Relaxed crystal structures

UPS (P4/nmm), relaxed in r2SCAN+rVV10:
{"group": "P4/nmm", "origin": 2, "cell": {"a": 3.79, "c": 8.23}, "sites": [["P", "2a", 0.75, 0.25, 0], ["U", "2c", 0.25, 0.25, 0.271], ["S", "2c", 0.25, 0.25, 0.6298]]}

UPS (P4/nmm), relaxed in LDA:
{"group": "P4/nmm", "origin": 2, "cell": {"a": 3.686, "c": 7.704}, "sites": [["P", "2a", 0.75, 0.25, 0], ["U", "2c", 0.25, 0.25, 0.282], ["S", "2c", 0.25, 0.25, 0.6401]]}

UOS (P4/nmm), relaxed in r2SCAN+rVV10:
{"group": "P4/nmm", "origin": 2, "cell": {"a": 3.853, "c": 6.662}, "sites": [["O", "2a", 0.75, 0.25, 0], ["U", "2c", 0.25, 0.25, 0.1975], ["S", "2c", 0.25, 0.25, 0.6349]]}

UNS (P4/nmm), relaxed in r2SCAN+rVV10:
{"group": "P4/nmm", "origin": 2, "cell": {"a": 3.751, "c": 6.699}, "sites": [["N", "2a", 0.75, 0.25, 0], ["U", "2c", 0.25, 0.25, 0.1857], ["S", "2c", 0.25, 0.25, 0.6319]]}

NbNS (R-3m), relaxed in r2SCAN+rVV10:
{"group": "R-3m", "cell": {"a": 3.441, "c": 27.047}, "sites": [["Nb", "6c", 0, 0, 0.1161], ["N", "6c", 0, 0, 0.1957], ["S", "6c", 0, 0, 0.3898]]}

MoNS (R-3m), relaxed in r2SCAN+rVV10:
{"group": "R-3m", "cell": {"a": 3.424, "c": 26.056}, "sites": [["Mo", "6c", 0, 0, 0.1191], ["N", "6c", 0, 0, 0.1983], ["S", "6c", 0, 0, 0.3916]]}
